Relaxed structures from a DFT study of a neutral Ga atom on Si's site in clean Si(001)-2×1

They can include metastable forms and reference structures, such as a clean host or a free molecule. Learned potentials proposed many of the starting structures, and made any amorphous part.

A slab (GaH32Si223, net moment 1 μB), relaxed in r2SCAN+rVV10 with the first 64 atoms held:
256
Lattice="15.3748 0 0 0 15.3748 0 0 0 32.5" pbc="T T F"
H 1.133 1.922 6
H 2.711 1.922 6
H 4.977 1.922 6
H 6.554 1.922 6
H 8.82 1.922 6
H 10.398 1.922 6
H 12.664 1.922 6
H 14.242 1.922 6
H 1.133 5.766 6
H 2.711 5.766 6
H 4.977 5.766 6
H 6.554 5.766 6
H 8.82 5.766 6
H 10.398 5.766 6
H 12.664 5.766 6
H 14.242 5.766 6
H 1.133 9.609 6
H 2.711 9.609 6
H 4.977 9.609 6
H 6.554 9.609 6
H 8.82 9.609 6
H 10.398 9.609 6
H 12.664 9.609 6
H 14.242 9.609 6
H 1.133 13.453 6
H 2.711 13.453 6
H 4.977 13.453 6
H 6.554 13.453 6
H 8.82 13.453 6
H 10.398 13.453 6
H 12.664 13.453 6
H 14.242 13.453 6
Si 0 1.922 6.968
Si 3.844 1.922 6.968
Si 7.687 1.922 6.968
Si 11.531 1.922 6.968
Si 0 5.766 6.968
Si 3.844 5.766 6.968
Si 7.687 5.766 6.968
Si 11.531 5.766 6.968
Si 0 9.609 6.968
Si 3.844 9.609 6.968
Si 7.687 9.609 6.968
Si 11.531 9.609 6.968
Si 0 13.453 6.968
Si 3.844 13.453 6.968
Si 7.687 13.453 6.968
Si 11.531 13.453 6.968
Si 0 0 8.327
Si 3.844 0 8.327
Si 7.687 0 8.327
Si 11.531 0 8.327
Si 0 3.844 8.327
Si 3.844 3.844 8.327
Si 7.687 3.844 8.327
Si 11.531 3.844 8.327
Si 0 7.687 8.327
Si 3.844 7.687 8.327
Si 7.687 7.687 8.327
Si 11.531 7.687 8.327
Si 0 11.531 8.327
Si 3.844 11.531 8.327
Si 7.687 11.531 8.327
Si 11.531 11.531 8.327
Si 1.922 0 9.681
Si 5.766 0 9.688
Si 9.609 0 9.681
Si 13.453 0 9.688
Si 1.922 3.844 9.681
Si 5.766 3.844 9.688
Si 9.609 3.844 9.68
Si 13.452 3.844 9.688
Si 1.922 7.687 9.681
Si 5.766 7.687 9.688
Si 9.609 7.687 9.68
Si 13.453 7.687 9.688
Si 1.922 11.531 9.681
Si 5.766 11.531 9.688
Si 9.609 11.531 9.68
Si 13.452 11.531 9.688
Si 1.922 1.922 11.037
Si 5.766 1.923 11.049
Si 9.609 1.922 11.035
Si 13.452 1.923 11.049
Si 1.922 5.766 11.036
Si 5.766 5.766 11.049
Si 9.609 5.766 11.035
Si 13.452 5.766 11.05
Si 1.922 9.609 11.036
Si 5.766 9.609 11.049
Si 9.609 9.609 11.035
Si 13.452 9.609 11.049
Si 1.922 13.453 11.037
Si 5.766 13.452 11.049
Si 9.609 13.452 11.035
Si 13.452 13.452 11.049
Si 0.006 1.923 12.401
Si 3.838 1.923 12.401
Si 7.696 1.922 12.401
Si 11.522 1.923 12.401
Si 0.008 5.766 12.401
Si 3.837 5.766 12.401
Si 7.696 5.766 12.402
Si 11.522 5.766 12.402
Si 0.007 9.608 12.401
Si 3.837 9.609 12.401
Si 7.696 9.608 12.402
Si 11.522 9.609 12.401
Si 0.007 13.451 12.401
Si 3.838 13.453 12.401
Si 7.696 13.452 12.401
Si 11.522 13.452 12.401
Si 0.005 0 13.758
Si 3.832 0 13.759
Si 7.698 0 13.759
Si 11.513 0 13.758
Si 0.015 3.845 13.76
Si 3.837 3.845 13.761
Si 7.705 3.844 13.76
Si 11.521 3.845 13.761
Si 0.007 7.687 13.761
Si 3.829 7.688 13.76
Si 7.696 7.687 13.762
Si 11.512 7.688 13.761
Si 0.015 11.529 13.76
Si 3.837 11.531 13.761
Si 7.705 11.53 13.76
Si 11.521 11.531 13.761
Si 1.917 0 15.134
Si 5.766 0 15.096
Si 9.605 0 15.145
Si 13.444 0 15.092
Si 1.927 3.845 15.144
Si 5.773 3.845 15.094
Si 9.613 3.845 15.148
Si 13.456 3.846 15.094
Si 1.918 7.687 15.143
Si 5.762 7.687 15.096
Si 9.604 7.687 15.149
Si 13.445 7.687 15.093
Si 1.927 11.529 15.144
Si 5.773 11.529 15.094
Si 9.613 11.529 15.148
Si 13.456 11.528 15.094
Si 5.771 1.924 16.443
Si 13.45 1.923 16.439
Si 5.768 5.766 16.445
Si 13.447 5.768 16.444
Si 5.768 9.609 16.445
Si 13.447 9.607 16.444
Si 5.771 13.45 16.443
Si 13.45 13.452 16.439
Si 1.922 1.918 16.505
Si 9.61 1.922 16.516
Si 1.923 5.768 16.515
Si 9.607 5.767 16.521
Si 1.923 9.607 16.515
Si 9.607 9.608 16.521
Si 1.921 13.457 16.505
Si 9.61 13.453 16.516
Si 3.88 1.918 17.826
Si 7.654 1.927 17.843
Si 11.568 1.925 17.839
Si 15.338 1.917 17.827
Si 3.884 5.767 17.839
Si 7.648 5.769 17.846
Si 11.565 5.768 17.846
Si 15.335 5.767 17.833
Si 3.884 9.607 17.839
Si 7.648 9.607 17.847
Si 11.565 9.606 17.846
Si 15.335 9.609 17.833
Si 7.654 13.449 17.843
Si 11.568 13.449 17.838
Si 3.88 13.456 17.826
Si 15.338 13.459 17.827
Si 3.926 0 19.188
Si 7.656 0 19.197
Si 11.618 0 19.189
Si 15.343 0 19.193
Si 3.873 3.836 19.184
Si 7.612 3.848 19.208
Si 11.56 3.846 19.204
Si 15.296 3.838 19.18
Si 3.934 7.687 19.203
Si 7.653 7.687 19.212
Si 11.599 7.687 19.213
Si 15.341 7.688 19.193
Si 3.873 11.539 19.184
Si 7.612 11.527 19.208
Si 11.559 11.529 19.204
Si 15.296 11.538 19.18
Si 1.955 0 20.429
Si 9.646 0 20.425
Si 1.89 3.841 20.424
Si 1.952 7.687 20.43
Si 1.89 11.535 20.424
Si 9.584 3.858 20.463
Si 9.629 7.687 20.469
Si 9.584 11.517 20.463
Si 5.792 0 20.665
Si 13.485 0 20.667
Si 5.724 3.835 20.658
Si 13.433 3.831 20.653
Si 5.798 7.688 20.691
Si 13.482 7.688 20.666
Si 5.724 11.54 20.658
Si 13.433 11.544 20.653
Si 1.923 1.923 21.761
Si 9.613 1.915 21.767
Si 1.92 5.762 21.758
Si 9.567 5.775 21.82
Si 1.92 9.613 21.757
Si 9.567 9.599 21.82
Si 1.923 13.453 21.762
Si 9.613 13.459 21.767
Si 13.479 5.75 22.048
Si 13.478 9.625 22.047
Si 5.762 1.918 22.068
Si 13.455 1.92 22.071
Si 5.756 5.738 22.069
Si 5.756 9.637 22.069
Si 5.762 13.457 22.068
Si 13.455 13.455 22.071
Si 3.731 1.817 23.312
Si 11.425 1.804 23.313
Si 0.112 2.028 23.308
Si 7.797 2.001 23.305
Si 0.117 5.649 23.307
Si 7.748 5.603 23.344
Si 11.467 5.81 23.299
Si 3.727 5.866 23.302
Si 3.727 9.511 23.301
Si 11.466 9.567 23.299
Si 0.117 9.723 23.306
Si 7.748 9.771 23.344
Si 0.112 13.345 23.308
Si 7.797 13.372 23.306
Si 3.731 13.56 23.312
Si 11.425 13.572 23.314
Si 0.994 -0.001 24.043
Si 8.693 -0.001 24.04
Si 2.843 3.842 24.049
Si 10.512 3.814 24.046
Si 0.989 7.686 24.036
Si 2.843 11.534 24.048
Si 10.511 11.562 24.047
Ga 8.427 7.687 24.218
Si 10.84 7.688 24.54
Si 3.21 7.688 24.749
Si 3.212 0.001 24.766
Si 10.914 0.001 24.786
Si 0.622 3.839 24.773
Si 8.301 3.793 24.769
Si 0.622 11.534 24.772
Si 8.3 11.581 24.77

A slab (GaH32Si223, net moment 1 μB), relaxed in r2SCAN+rVV10 with the first 64 atoms held:
256
Lattice="15.3748 0 0 0 15.3748 0 0 0 32.5" pbc="T T F"
H 1.133 1.922 6
H 2.711 1.922 6
H 4.977 1.922 6
H 6.554 1.922 6
H 8.82 1.922 6
H 10.398 1.922 6
H 12.664 1.922 6
H 14.242 1.922 6
H 1.133 5.766 6
H 2.711 5.766 6
H 4.977 5.766 6
H 6.554 5.766 6
H 8.82 5.766 6
H 10.398 5.766 6
H 12.664 5.766 6
H 14.242 5.766 6
H 1.133 9.609 6
H 2.711 9.609 6
H 4.977 9.609 6
H 6.554 9.609 6
H 8.82 9.609 6
H 10.398 9.609 6
H 12.664 9.609 6
H 14.242 9.609 6
H 1.133 13.453 6
H 2.711 13.453 6
H 4.977 13.453 6
H 6.554 13.453 6
H 8.82 13.453 6
H 10.398 13.453 6
H 12.664 13.453 6
H 14.242 13.453 6
Si 0 1.922 6.968
Si 3.844 1.922 6.968
Si 7.687 1.922 6.968
Si 11.531 1.922 6.968
Si 0 5.766 6.968
Si 3.844 5.766 6.968
Si 7.687 5.766 6.968
Si 11.531 5.766 6.968
Si 0 9.609 6.968
Si 3.844 9.609 6.968
Si 7.687 9.609 6.968
Si 11.531 9.609 6.968
Si 0 13.453 6.968
Si 3.844 13.453 6.968
Si 7.687 13.453 6.968
Si 11.531 13.453 6.968
Si 0 0 8.327
Si 3.844 0 8.327
Si 7.687 0 8.327
Si 11.531 0 8.327
Si 0 3.844 8.327
Si 3.844 3.844 8.327
Si 7.687 3.844 8.327
Si 11.531 3.844 8.327
Si 0 7.687 8.327
Si 3.844 7.687 8.327
Si 7.687 7.687 8.327
Si 11.531 7.687 8.327
Si 0 11.531 8.327
Si 3.844 11.531 8.327
Si 7.687 11.531 8.327
Si 11.531 11.531 8.327
Si 1.922 0 9.681
Si 5.766 0 9.688
Si 9.609 0 9.68
Si 13.453 0 9.688
Si 1.922 3.844 9.681
Si 5.766 3.844 9.688
Si 9.61 3.844 9.68
Si 13.453 3.844 9.688
Si 1.921 7.687 9.681
Si 5.766 7.687 9.688
Si 9.609 7.687 9.68
Si 13.453 7.687 9.688
Si 1.922 11.531 9.681
Si 5.766 11.531 9.688
Si 9.61 11.531 9.68
Si 13.453 11.53 9.688
Si 1.922 1.922 11.037
Si 5.767 1.922 11.049
Si 9.609 1.922 11.035
Si 13.452 1.923 11.048
Si 1.922 5.766 11.037
Si 5.766 5.766 11.049
Si 9.61 5.766 11.036
Si 13.452 5.766 11.049
Si 1.922 9.609 11.037
Si 5.766 9.609 11.05
Si 9.61 9.609 11.036
Si 13.452 9.609 11.05
Si 1.922 13.453 11.037
Si 5.766 13.452 11.049
Si 9.609 13.453 11.035
Si 13.452 13.452 11.048
Si 0.005 1.923 12.401
Si 3.837 1.923 12.401
Si 7.696 1.923 12.401
Si 11.522 1.923 12.401
Si 0.007 5.765 12.402
Si 3.837 5.767 12.401
Si 7.696 5.765 12.402
Si 11.523 5.767 12.402
Si 0.007 9.609 12.402
Si 3.837 9.609 12.401
Si 7.697 9.609 12.402
Si 11.523 9.609 12.402
Si 0.006 13.452 12.401
Si 3.837 13.453 12.401
Si 7.696 13.452 12.401
Si 11.522 13.453 12.401
Si 0.009 0 13.758
Si 3.838 0 13.759
Si 7.705 0 13.758
Si 11.52 0 13.76
Si 0.007 3.844 13.761
Si 3.829 3.845 13.76
Si 7.698 3.844 13.761
Si 11.514 3.845 13.76
Si 0.014 7.687 13.761
Si 3.837 7.688 13.762
Si 7.706 7.687 13.761
Si 11.522 7.688 13.762
Si 0.007 11.53 13.761
Si 3.829 11.53 13.76
Si 7.698 11.53 13.761
Si 11.514 11.531 13.76
Si 1.922 0 15.133
Si 5.775 0 15.093
Si 9.613 0 15.145
Si 13.451 0 15.097
Si 1.918 3.844 15.143
Si 5.763 3.846 15.094
Si 9.606 3.845 15.148
Si 13.446 3.844 15.094
Si 1.926 7.687 15.143
Si 5.774 7.687 15.094
Si 9.615 7.687 15.149
Si 13.457 7.687 15.097
Si 1.918 11.53 15.143
Si 5.763 11.529 15.094
Si 9.606 11.53 15.148
Si 13.446 11.53 15.094
Si 5.768 1.923 16.44
Si 13.446 1.924 16.445
Si 5.772 5.767 16.445
Si 13.451 5.765 16.445
Si 5.772 9.608 16.444
Si 13.451 9.61 16.445
Si 5.769 13.452 16.44
Si 13.445 13.451 16.445
Si 1.918 1.917 16.504
Si 9.609 1.921 16.516
Si 1.923 5.766 16.513
Si 9.613 5.766 16.52
Si 1.923 9.609 16.513
Si 9.613 9.609 16.521
Si 1.918 13.458 16.504
Si 9.609 13.453 16.516
Si 3.877 1.913 17.823
Si 7.651 1.926 17.84
Si 11.562 1.926 17.846
Si 15.336 1.92 17.83
Si 3.885 5.766 17.834
Si 7.655 5.768 17.846
Si 11.571 5.767 17.847
Si 15.338 5.764 17.835
Si 3.885 9.608 17.833
Si 7.655 9.608 17.846
Si 11.571 9.607 17.847
Si 15.338 9.611 17.835
Si 7.651 13.45 17.84
Si 11.562 13.449 17.846
Si 3.877 13.461 17.823
Si 15.336 13.456 17.83
Si 3.874 0 19.193
Si 7.601 0 19.191
Si 11.562 0 19.202
Si 15.292 0 19.19
Si 3.917 3.832 19.174
Si 7.661 3.845 19.206
Si 11.603 3.848 19.211
Si 15.341 3.838 19.189
Si 3.884 7.687 19.196
Si 7.623 7.688 19.209
Si 11.569 7.687 19.211
Si 15.295 7.688 19.19
Si 3.917 11.542 19.174
Si 7.662 11.53 19.206
Si 11.603 11.527 19.211
Si 15.341 11.537 19.189
Si 1.889 0 20.432
Si 9.571 0.001 20.431
Si 1.952 3.839 20.424
Si 1.894 7.687 20.427
Si 1.952 11.535 20.424
Si 9.636 3.858 20.473
Si 9.592 7.688 20.466
Si 9.636 11.517 20.473
Si 5.779 3.825 20.643
Si 5.779 11.55 20.643
Si 5.733 0 20.667
Si 13.427 0 20.668
Si 13.488 3.836 20.665
Si 5.746 7.687 20.67
Si 13.437 7.687 20.673
Si 13.488 11.539 20.665
Si 1.925 1.922 21.764
Si 9.606 1.914 21.779
Si 1.923 5.762 21.754
Si 9.638 5.783 21.823
Si 1.923 9.613 21.755
Si 9.638 9.593 21.824
Si 1.926 13.452 21.763
Si 9.607 13.462 21.779
Si 5.734 5.737 22.036
Si 5.734 9.637 22.036
Si 5.766 1.92 22.071
Si 13.459 1.916 22.073
Si 13.467 5.752 22.062
Si 13.468 9.623 22.062
Si 5.767 13.454 22.071
Si 13.46 13.459 22.073
Si 0.117 1.813 23.314
Si 7.79 1.781 23.328
Si 3.736 2.031 23.311
Si 11.428 2.011 23.316
Si 3.726 5.649 23.301
Si 7.729 5.713 23.302
Si 11.465 5.702 23.329
Si 0.118 5.867 23.3
Si 0.118 9.506 23.301
Si 3.726 9.728 23.302
Si 7.729 9.661 23.302
Si 11.465 9.674 23.329
Si 3.736 13.345 23.31
Si 11.429 13.366 23.316
Si 0.118 13.559 23.313
Si 7.79 13.594 23.328
Si 2.863 0.001 24.048
Si 0.999 3.842 24.048
Si 8.734 3.768 24.027
Si 2.861 7.688 24.031
Si 1 11.531 24.048
Si 8.733 11.605 24.026
Si 10.524 0.001 24.064
Ga 8.67 7.687 24.229
Si 11.044 7.688 24.502
Si 10.943 3.845 24.742
Si 0.642 7.686 24.748
Si 10.942 11.531 24.74
Si 0.644 -0.001 24.765
Si 8.297 0 24.808
Si 3.221 3.843 24.772
Si 3.221 11.534 24.773

A slab (GaH32Si223, net moment 1 μB), relaxed in r2SCAN+rVV10 with the first 64 atoms held:
256
Lattice="15.3748 0 0 0 15.3748 0 0 0 32.5" pbc="T T F"
H 1.133 1.922 6
H 2.711 1.922 6
H 4.977 1.922 6
H 6.554 1.922 6
H 8.82 1.922 6
H 10.398 1.922 6
H 12.664 1.922 6
H 14.242 1.922 6
H 1.133 5.766 6
H 2.711 5.766 6
H 4.977 5.766 6
H 6.554 5.766 6
H 8.82 5.766 6
H 10.398 5.766 6
H 12.664 5.766 6
H 14.242 5.766 6
H 1.133 9.609 6
H 2.711 9.609 6
H 4.977 9.609 6
H 6.554 9.609 6
H 8.82 9.609 6
H 10.398 9.609 6
H 12.664 9.609 6
H 14.242 9.609 6
H 1.133 13.453 6
H 2.711 13.453 6
H 4.977 13.453 6
H 6.554 13.453 6
H 8.82 13.453 6
H 10.398 13.453 6
H 12.664 13.453 6
H 14.242 13.453 6
Si 0 1.922 6.968
Si 3.844 1.922 6.968
Si 7.687 1.922 6.968
Si 11.531 1.922 6.968
Si 0 5.766 6.968
Si 3.844 5.766 6.968
Si 7.687 5.766 6.968
Si 11.531 5.766 6.968
Si 0 9.609 6.968
Si 3.844 9.609 6.968
Si 7.687 9.609 6.968
Si 11.531 9.609 6.968
Si 0 13.453 6.968
Si 3.844 13.453 6.968
Si 7.687 13.453 6.968
Si 11.531 13.453 6.968
Si 0 0 8.327
Si 3.844 0 8.327
Si 7.687 0 8.327
Si 11.531 0 8.327
Si 0 3.844 8.327
Si 3.844 3.844 8.327
Si 7.687 3.844 8.327
Si 11.531 3.844 8.327
Si 0 7.687 8.327
Si 3.844 7.687 8.327
Si 7.687 7.687 8.327
Si 11.531 7.687 8.327
Si 0 11.531 8.327
Si 3.844 11.531 8.327
Si 7.687 11.531 8.327
Si 11.531 11.531 8.327
Si 1.922 0 9.681
Si 5.766 0 9.688
Si 9.609 0 9.68
Si 13.453 0 9.688
Si 1.922 3.844 9.681
Si 5.766 3.844 9.688
Si 9.609 3.844 9.68
Si 13.453 3.844 9.688
Si 1.922 7.687 9.681
Si 5.766 7.687 9.688
Si 9.609 7.687 9.68
Si 13.453 7.687 9.688
Si 1.922 11.532 9.681
Si 5.766 11.531 9.688
Si 9.609 11.531 9.68
Si 13.452 11.531 9.688
Si 1.923 1.923 11.035
Si 5.767 1.922 11.049
Si 9.609 1.922 11.035
Si 13.452 1.922 11.049
Si 1.922 5.766 11.037
Si 5.766 5.765 11.05
Si 9.609 5.766 11.036
Si 13.452 5.765 11.05
Si 1.923 9.609 11.036
Si 5.767 9.608 11.049
Si 9.609 9.609 11.035
Si 13.452 9.609 11.049
Si 1.922 13.453 11.038
Si 5.767 13.453 11.05
Si 9.608 13.453 11.035
Si 13.451 13.453 11.049
Si 0.008 1.922 12.399
Si 3.837 1.924 12.4
Si 7.696 1.922 12.401
Si 11.522 1.924 12.401
Si 0.007 5.766 12.402
Si 3.837 5.766 12.402
Si 7.696 5.765 12.402
Si 11.522 5.766 12.402
Si 0.007 9.607 12.399
Si 3.838 9.608 12.4
Si 7.696 9.607 12.401
Si 11.522 9.609 12.401
Si 0.005 13.453 12.401
Si 3.838 13.453 12.403
Si 7.696 13.453 12.403
Si 11.521 13.453 12.402
Si 0.007 0.002 13.759
Si 3.831 0.003 13.76
Si 7.697 0.001 13.761
Si 11.512 0.002 13.759
Si 0.015 3.843 13.759
Si 3.837 3.844 13.762
Si 7.705 3.843 13.761
Si 11.521 3.845 13.762
Si 0.007 7.687 13.761
Si 3.83 7.688 13.761
Si 7.697 7.686 13.763
Si 11.512 7.688 13.761
Si 0.014 11.53 13.756
Si 3.84 11.529 13.761
Si 7.705 11.529 13.76
Si 11.52 11.531 13.76
Si 5.764 0.004 15.095
Si 9.604 0.004 15.148
Si 13.445 0.007 15.091
Si 1.926 3.842 15.142
Si 5.773 3.844 15.096
Si 13.457 3.845 15.093
Si 1.918 7.686 15.142
Si 5.762 7.686 15.096
Si 9.604 7.686 15.15
Si 13.445 7.689 15.093
Si 1.926 11.528 15.137
Si 5.776 11.526 15.096
Si 9.612 11.528 15.148
Si 13.455 11.53 15.091
Si 1.918 15.373 15.139
Si 9.613 3.845 15.15
Si 5.771 1.925 16.447
Si 13.443 1.927 16.446
Si 5.769 5.765 16.446
Si 13.45 5.767 16.441
Si 5.773 9.604 16.45
Si 13.445 9.61 16.443
Si 5.769 13.452 16.437
Si 13.457 13.457 16.431
Si 1.919 1.918 16.509
Si 9.607 1.925 16.523
Si 1.922 5.763 16.511
Si 9.608 5.766 16.523
Si 1.92 9.61 16.508
Si 9.608 9.607 16.522
Si 1.927 13.449 16.504
Si 9.61 13.453 16.513
Si 3.879 1.913 17.829
Si 15.332 1.921 17.83
Si 3.881 5.759 17.835
Si 7.649 5.767 17.849
Si 11.57 5.768 17.842
Si 15.336 5.768 17.832
Si 3.879 9.606 17.83
Si 11.564 9.609 17.848
Si 15.334 9.611 17.829
Si 3.885 13.441 17.83
Si 7.65 13.453 17.836
Si 11.575 13.459 17.825
Si 15.344 13.452 17.822
Si 7.652 1.933 17.854
Si 11.562 1.937 17.853
Si 7.655 9.597 17.856
Si 7.655 0 19.198
Si 11.617 0.002 19.19
Si 3.869 3.83 19.187
Si 15.284 3.843 19.185
Si 7.606 3.855 19.222
Si 11.543 3.862 19.222
Si 3.921 7.686 19.184
Si 7.66 7.674 19.229
Si 11.606 7.683 19.208
Si 15.34 7.692 19.188
Si 3.884 11.522 19.195
Si 7.608 11.532 19.196
Si 11.573 11.546 19.19
Si 15.302 11.535 19.182
Si 3.926 15.362 19.184
Si 15.35 15.37 19.183
Si 9.644 0.011 20.431
Si 1.881 3.835 20.422
Si 1.948 7.687 20.425
Si 1.896 11.525 20.428
Si 9.588 11.561 20.423
Si 1.956 15.368 20.427
Si 9.566 3.915 20.492
Si 9.65 7.679 20.478
Si 5.715 3.841 20.669
Si 13.423 3.849 20.668
Si 5.774 7.675 20.668
Si 13.488 7.693 20.666
Si 5.741 11.512 20.674
Si 13.437 11.54 20.654
Si 5.79 15.356 20.662
Si 13.495 15.365 20.653
Si 9.631 1.95 21.749
Si 1.883 5.759 21.746
Si 9.622 9.641 21.74
Si 1.923 1.916 21.759
Si 1.931 9.605 21.765
Si 1.93 13.447 21.759
Si 9.614 13.474 21.783
Si 9.596 5.802 21.914
Si 13.479 1.91 22.044
Si 5.742 1.904 22.054
Si 5.68 5.758 22.061
Si 13.474 5.774 22.073
Si 5.783 9.588 22.079
Si 13.474 9.625 22.054
Si 5.767 13.436 22.072
Si 13.467 13.452 22.068
Si 3.725 1.804 23.316
Si 11.456 1.808 23.269
Si 7.791 1.858 23.257
Si 0.116 2.021 23.307
Si 0.108 5.655 23.31
Si 3.672 5.869 23.283
Si 3.744 9.487 23.314
Si 11.444 9.551 23.276
Si 0.119 9.719 23.308
Si 7.843 9.662 23.283
Si 0.123 13.34 23.307
Si 7.786 13.268 23.338
Si 3.736 13.545 23.31
Si 11.441 13.57 23.318
Si 11.495 5.918 23.363
Ga 7.577 5.691 23.494
Si 2.829 3.834 24.04
Si 0.989 7.687 24.046
Si 2.858 11.514 24.047
Si 10.531 11.552 24.04
Si 8.728 15.254 24.032
Si 0.999 15.369 24.046
Si 10.729 3.852 24.083
Si 8.685 7.648 24.118
Si 8.462 3.736 24.466
Si 10.94 7.76 24.741
Si 10.945 0.013 24.772
Si 0.612 3.835 24.767
Si 3.206 7.673 24.765
Si 0.638 11.528 24.769
Si 8.314 11.462 24.777
Si 3.218 15.361 24.769
